Relaxed structures: P3121 Te(10-10) on R-3m Sb2Te3(0001)

6 cells of Te(10-10) on 10 of Sb2Te3(0001), with [1-21-3] along [10-10]; the film is strained by +2.6% and −3.0% in the plane and −0.5% along its normal. The learned potential PET-MAD placed the film on the substrate, for up to three pairs of terminations. DFT then relaxed up to 6 Å on each side of the interface, with the rest of the substrate held and the rest of the film rigid, and the same atoms of each slab alone.

The strained slab of P3121 Te(10-10) alone (Te108), relaxed in r2SCAN+rVV10:
108
Lattice="0 7.4168 0 -21.4103 0 0 0 0 34.56" pbc="T T F"
Te -14.774 1.873 6.726
Te -4.069 1.873 6.726
Te -11.205 4.345 6.726
Te -0.5 4.345 6.726
Te -18.342 6.817 6.726
Te -7.637 6.817 6.726
Te -18.102 2.071 7.665
Te -7.396 2.071 7.665
Te -14.533 4.544 7.665
Te -3.828 4.544 7.665
Te -10.965 7.016 7.665
Te -0.26 7.016 7.665
Te -13.627 0.213 8.653
Te -2.922 0.213 8.653
Te -20.764 2.686 8.653
Te -10.059 2.686 8.653
Te -17.196 5.158 8.653
Te -6.491 5.158 8.653
Te -16.632 0.672 10.51
Te -5.927 0.672 10.51
Te -13.063 3.144 10.51
Te -2.358 3.144 10.51
Te -20.2 5.616 10.51
Te -9.495 5.616 10.51
Te -19.964 0.89 11.511
Te -9.259 0.89 11.511
Te -16.396 3.362 11.511
Te -5.691 3.362 11.511
Te -12.828 5.835 11.511
Te -2.122 5.835 11.511
Te -11.844 1.558 12.506
Te -1.139 1.558 12.506
Te -18.981 4.03 12.506
Te -8.276 4.03 12.506
Te -15.413 6.502 12.506
Te -4.708 6.502 12.506
Te -14.838 1.949 14.328
Te -4.133 1.949 14.328
Te -11.27 4.421 14.328
Te -0.565 4.421 14.328
Te -18.407 6.893 14.328
Te -7.701 6.893 14.328
Te -18.18 2.126 15.361
Te -7.475 2.126 15.361
Te -14.612 4.598 15.361
Te -3.906 4.598 15.361
Te -11.043 7.071 15.361
Te -0.338 7.071 15.361
Te -13.629 0.322 16.356
Te -2.923 0.322 16.356
Te -20.765 2.794 16.356
Te -10.06 2.794 16.356
Te -17.197 5.266 16.356
Te -6.492 5.266 16.356
Te -16.622 0.713 18.178
Te -5.917 0.713 18.178
Te -13.054 3.185 18.178
Te -2.349 3.185 18.178
Te -20.191 5.657 18.178
Te -9.486 5.657 18.178
Te -19.964 0.89 19.211
Te -9.259 0.89 19.211
Te -16.396 3.362 19.211
Te -5.691 3.362 19.211
Te -12.828 5.835 19.211
Te -2.122 5.835 19.211
Te -11.844 1.558 20.207
Te -1.139 1.558 20.207
Te -18.981 4.03 20.207
Te -8.276 4.03 20.207
Te -15.413 6.502 20.207
Te -4.708 6.502 20.207
Te -14.838 1.949 22.029
Te -4.133 1.949 22.029
Te -11.27 4.421 22.029
Te -0.565 4.421 22.029
Te -18.407 6.893 22.029
Te -7.701 6.893 22.029
Te -18.18 2.126 23.062
Te -7.475 2.126 23.062
Te -14.612 4.598 23.062
Te -3.906 4.598 23.062
Te -11.043 7.071 23.062
Te -0.338 7.071 23.062
Te -13.622 0.367 24.052
Te -2.917 0.367 24.052
Te -20.758 2.839 24.052
Te -10.053 2.839 24.052
Te -17.19 5.312 24.052
Te -6.485 5.312 24.052
Te -16.616 0.886 25.953
Te -5.911 0.886 25.953
Te -13.048 3.359 25.953
Te -2.343 3.359 25.953
Te -20.184 5.831 25.953
Te -9.479 5.831 25.953
Te -19.953 1.067 27.042
Te -9.248 1.067 27.042
Te -16.385 3.539 27.042
Te -5.68 3.539 27.042
Te -12.816 6.011 27.042
Te -2.111 6.011 27.042
Te -11.792 1.796 27.954
Te -1.087 1.796 27.954
Te -18.928 4.269 27.954
Te -8.223 4.269 27.954
Te -15.36 6.741 27.954
Te -4.655 6.741 27.954
